Relaxed structures from a DFT study of CH3 adsorbed on Ru/Si-terminated CsCl-type RuSi(110)

They can include metastable forms and reference structures, such as a clean host or a free molecule. Learned potentials proposed many of the starting structures, and made any amorphous part.

A slab (CH3Ru32Si32), relaxed in rev-vdW-DF2 with the first 32 atoms held:
68
Lattice="10.1525 0 0 -3.3842 9.5719 0 0 0 22.5" pbc="T T F"
Ru 0.846 1.196 6
Si 3.384 1.196 6
Ru 5.922 1.196 6
Si 8.46 1.196 6
Si 0 3.59 6
Ru 2.538 3.59 6
Si 5.076 3.59 6
Ru 7.614 3.59 6
Ru -0.846 5.982 6
Si 1.692 5.982 6
Ru 4.23 5.982 6
Si 6.768 5.982 6
Si -1.692 8.375 6
Ru 0.846 8.375 6
Si 3.384 8.375 6
Ru 5.922 8.375 6
Si 0 0 8.072
Ru 2.538 0 8.072
Si 5.076 0 8.072
Ru 7.614 0 8.072
Ru -0.846 2.393 8.072
Si 1.692 2.393 8.072
Ru 4.23 2.393 8.072
Si 6.768 2.393 8.072
Si -1.692 4.786 8.072
Ru 0.846 4.786 8.072
Si 3.384 4.786 8.072
Ru 5.922 4.786 8.072
Ru -2.538 7.179 8.072
Si 0 7.179 8.072
Ru 2.538 7.179 8.072
Si 5.076 7.179 8.072
Ru 0.846 1.197 10.086
Ru 5.92 1.196 10.093
Ru 2.541 3.591 10.093
Ru 7.615 3.589 10.085
Ru -0.846 5.986 10.093
Ru 4.204 6.001 10.106
Ru 0.874 8.356 10.108
Ru 5.922 8.373 10.094
Si 3.386 1.198 10.182
Si 8.463 1.2 10.178
Si -0.002 3.586 10.178
Si 5.075 3.587 10.181
Si 1.682 5.968 10.204
Si 6.77 5.984 10.181
Si -1.693 8.374 10.182
Si 3.394 8.39 10.204
Ru 2.537 0.001 12.116
Ru 7.629 0.021 12.127
Ru -0.846 2.393 12.122
Ru 4.231 2.393 12.135
Ru 0.831 4.764 12.127
Ru 5.921 4.787 12.114
Ru -2.538 7.178 12.135
Si 5.071 0.002 12.244
Si 3.389 4.782 12.244
Si -0.004 7.183 12.244
Ru 2.539 7.177 12.228
Si 5.081 7.176 12.244
Si 0.01 0.006 12.276
Si 1.689 2.382 12.276
Si 6.771 2.405 12.278
Si 8.45 4.779 12.278
C 2.61 7.121 14.425
H 3.466 6.53 14.775
H 1.685 6.669 14.802
H 2.703 8.145 14.806

A slab (CH3Ru32Si32), relaxed in rev-vdW-DF2 with the first 32 atoms held:
68
Lattice="10.1525 0 0 -3.3842 9.5719 0 0 0 22.5" pbc="T T F"
Ru 0.846 1.196 6
Si 3.384 1.196 6
Ru 5.922 1.196 6
Si 8.46 1.196 6
Si 0 3.59 6
Ru 2.538 3.59 6
Si 5.076 3.59 6
Ru 7.614 3.59 6
Ru -0.846 5.982 6
Si 1.692 5.982 6
Ru 4.23 5.982 6
Si 6.768 5.982 6
Si -1.692 8.375 6
Ru 0.846 8.375 6
Si 3.384 8.375 6
Ru 5.922 8.375 6
Si 0 0 8.072
Ru 2.538 0 8.072
Si 5.076 0 8.072
Ru 7.614 0 8.072
Ru -0.846 2.393 8.072
Si 1.692 2.393 8.072
Ru 4.23 2.393 8.072
Si 6.768 2.393 8.072
Si -1.692 4.786 8.072
Ru 0.846 4.786 8.072
Si 3.384 4.786 8.072
Ru 5.922 4.786 8.072
Ru -2.538 7.179 8.072
Si 0 7.179 8.072
Ru 2.538 7.179 8.072
Si 5.076 7.179 8.072
Ru 0.827 1.17 10.044
Ru 2.557 3.616 10.044
Ru 5.925 1.194 10.088
Ru 7.613 3.594 10.087
Ru -0.849 5.984 10.087
Ru 4.237 5.991 10.094
Ru 0.85 8.376 10.088
Ru 5.917 8.367 10.095
Si 3.354 1.218 10.198
Si 8.464 1.196 10.18
Si 0.03 3.568 10.196
Si 5.073 3.59 10.179
Si 1.693 5.98 10.179
Si 6.762 5.987 10.188
Si -1.694 8.378 10.179
Si 3.391 8.371 10.188
Ru 2.524 0.015 12.124
Ru 7.622 0.008 12.129
Ru -0.826 2.389 12.124
Ru 4.211 2.4 12.124
Ru 0.856 4.768 12.124
Ru 5.915 4.777 12.129
Ru -2.533 7.188 12.129
Ru 2.532 7.168 12.129
Si 8.447 4.795 12.227
Si 1.703 9.564 12.224
Si 0.043 0.061 12.277
Si 6.769 2.393 12.272
Si 3.34 4.724 12.279
Si 0 7.177 12.272
Si 5.076 7.178 12.253
Si 1.698 2.391 12.935
C 1.688 2.389 14.853
H 0.718 2.02 15.218
H 1.832 3.416 15.223
H 2.489 1.749 15.251

A slab (CH3Ru32Si32), relaxed in rev-vdW-DF2 with the first 32 atoms held:
68
Lattice="10.1525 0 0 -3.3842 9.5719 0 0 0 22.5" pbc="T T F"
Ru 0.846 1.196 6
Si 3.384 1.196 6
Ru 5.922 1.196 6
Si 8.46 1.196 6
Si 0 3.59 6
Ru 2.538 3.59 6
Si 5.076 3.59 6
Ru 7.614 3.59 6
Ru -0.846 5.982 6
Si 1.692 5.982 6
Ru 4.23 5.982 6
Si 6.768 5.982 6
Si -1.692 8.375 6
Ru 0.846 8.375 6
Si 3.384 8.375 6
Ru 5.922 8.375 6
Si 0 0 8.072
Ru 2.538 0 8.072
Si 5.076 0 8.072
Ru 7.614 0 8.072
Ru -0.846 2.393 8.072
Si 1.692 2.393 8.072
Ru 4.23 2.393 8.072
Si 6.768 2.393 8.072
Si -1.692 4.786 8.072
Ru 0.846 4.786 8.072
Si 3.384 4.786 8.072
Ru 5.922 4.786 8.072
Ru -2.538 7.179 8.072
Si 0 7.179 8.072
Ru 2.538 7.179 8.072
Si 5.076 7.179 8.072
Ru 0.837 1.194 10.078
Ru 5.925 1.206 10.088
Ru 2.543 3.587 10.079
Ru 7.616 3.589 10.093
Ru -0.862 5.992 10.107
Ru 4.231 5.983 10.103
Ru 0.862 8.384 10.064
Ru 5.941 8.354 10.104
Si 3.394 1.208 10.168
Si 8.453 1.194 10.181
Si 0.002 3.582 10.17
Si 5.08 3.592 10.178
Si 1.685 5.991 10.188
Si 6.768 5.988 10.212
Si -1.67 8.371 10.177
Si 3.377 8.371 10.178
Ru 2.553 0.03 12.083
Ru -0.842 2.379 12.127
Ru 4.237 2.41 12.125
Ru 0.835 4.768 12.113
Ru 5.93 4.771 12.134
Ru 2.505 7.191 12.14
Ru 4.213 9.555 12.117
Si 10.132 0.025 12.207
Si 8.451 4.755 12.193
Ru -2.539 7.253 12.177
Si 5.062 0.001 12.266
Si 1.693 2.39 12.289
Si 6.76 2.366 12.284
Si 3.373 4.792 12.257
Si 5.056 7.165 12.285
Si -0.001 7.122 12.539
C -0.999 7.226 14.236
H -2.134 7.26 14.229
H -0.752 6.324 14.813
H -0.698 8.134 14.777

A slab (CH3Ru32Si32), relaxed in rev-vdW-DF2 with the first 32 atoms held:
68
Lattice="10.1525 0 0 -3.3842 9.5719 0 0 0 22.5" pbc="T T F"
Ru 0.846 1.196 6
Si 3.384 1.196 6
Ru 5.922 1.196 6
Si 8.46 1.196 6
Si 0 3.59 6
Ru 2.538 3.59 6
Si 5.076 3.59 6
Ru 7.614 3.59 6
Ru -0.846 5.982 6
Si 1.692 5.982 6
Ru 4.23 5.982 6
Si 6.768 5.982 6
Si -1.692 8.375 6
Ru 0.846 8.375 6
Si 3.384 8.375 6
Ru 5.922 8.375 6
Si 0 0 8.072
Ru 2.538 0 8.072
Si 5.076 0 8.072
Ru 7.614 0 8.072
Ru -0.846 2.393 8.072
Si 1.692 2.393 8.072
Ru 4.23 2.393 8.072
Si 6.768 2.393 8.072
Si -1.692 4.786 8.072
Ru 0.846 4.786 8.072
Si 3.384 4.786 8.072
Ru 5.922 4.786 8.072
Ru -2.538 7.179 8.072
Si 0 7.179 8.072
Ru 2.538 7.179 8.072
Si 5.076 7.179 8.072
Ru 0.827 1.17 10.044
Ru 2.557 3.616 10.044
Ru 5.924 1.193 10.087
Ru 7.612 3.593 10.088
Ru -0.85 5.982 10.088
Ru 4.236 5.991 10.094
Ru 0.85 8.374 10.087
Ru 5.916 8.367 10.094
Si 3.353 1.218 10.196
Si 8.463 1.196 10.179
Si 0.03 3.568 10.198
Si 5.073 3.59 10.179
Si 1.694 5.98 10.179
Si 6.762 5.987 10.188
Si -1.694 8.378 10.18
Si 3.391 8.371 10.188
Ru 2.527 0.018 12.124
Ru 7.621 0.009 12.129
Ru -0.827 2.386 12.124
Ru 4.21 2.398 12.124
Ru 0.86 4.77 12.124
Ru 5.915 4.779 12.129
Ru -2.533 7.189 12.129
Ru 2.533 7.17 12.129
Si 8.449 4.793 12.224
Si 1.705 9.562 12.227
Si 0.044 0.061 12.278
Si 6.767 2.393 12.272
Si 3.341 4.724 12.277
Si 0 7.181 12.272
Si 5.076 7.18 12.253
Si 1.687 2.395 12.934
C 1.691 2.406 14.852
H 1.396 1.412 15.222
H 2.701 2.633 15.226
H 0.987 3.155 15.24

A slab (CH3Ru32Si32), relaxed in rev-vdW-DF2 with the first 32 atoms held:
68
Lattice="10.1525 0 0 -3.3842 9.5719 0 0 0 22.5" pbc="T T F"
Ru 0.846 1.196 6
Si 3.384 1.196 6
Ru 5.922 1.196 6
Si 8.46 1.196 6
Si 0 3.59 6
Ru 2.538 3.59 6
Si 5.076 3.59 6
Ru 7.614 3.59 6
Ru -0.846 5.982 6
Si 1.692 5.982 6
Ru 4.23 5.982 6
Si 6.768 5.982 6
Si -1.692 8.375 6
Ru 0.846 8.375 6
Si 3.384 8.375 6
Ru 5.922 8.375 6
Si 0 0 8.072
Ru 2.538 0 8.072
Si 5.076 0 8.072
Ru 7.614 0 8.072
Ru -0.846 2.393 8.072
Si 1.692 2.393 8.072
Ru 4.23 2.393 8.072
Si 6.768 2.393 8.072
Si -1.692 4.786 8.072
Ru 0.846 4.786 8.072
Si 3.384 4.786 8.072
Ru 5.922 4.786 8.072
Ru -2.538 7.179 8.072
Si 0 7.179 8.072
Ru 2.538 7.179 8.072
Si 5.076 7.179 8.072
Ru -0.865 5.955 10.044
Ru 0.864 8.401 10.044
Ru 0.843 1.196 10.088
Ru 5.928 1.204 10.095
Ru 2.542 3.588 10.087
Ru 7.608 3.58 10.094
Ru 4.23 5.979 10.088
Ru 5.919 8.379 10.087
Si 3.386 1.194 10.18
Si 8.454 1.201 10.188
Si -0.001 3.592 10.179
Si 5.083 3.585 10.188
Si 1.661 6.003 10.198
Si 6.771 5.982 10.179
Si -1.662 8.353 10.197
Si 3.381 8.376 10.18
Ru -0.839 2.403 12.129
Ru 4.226 2.384 12.129
Ru 0.834 4.801 12.124
Ru 5.93 4.796 12.129
Ru -2.519 7.174 12.124
Ru 2.517 7.186 12.124
Ru -0.834 9.554 12.124
Ru 4.224 9.565 12.129
Si 10.14 0.009 12.226
Si 3.396 4.778 12.225
Si 1.694 2.391 12.272
Si 6.77 2.395 12.253
Si -1.647 4.85 12.282
Si 5.076 7.18 12.272
Si 1.65 9.513 12.275
Si -0.009 7.161 12.935
C 0.005 7.183 14.852
H -0.72 6.445 15.229
H 1.003 6.928 15.238
H -0.282 8.178 15.224
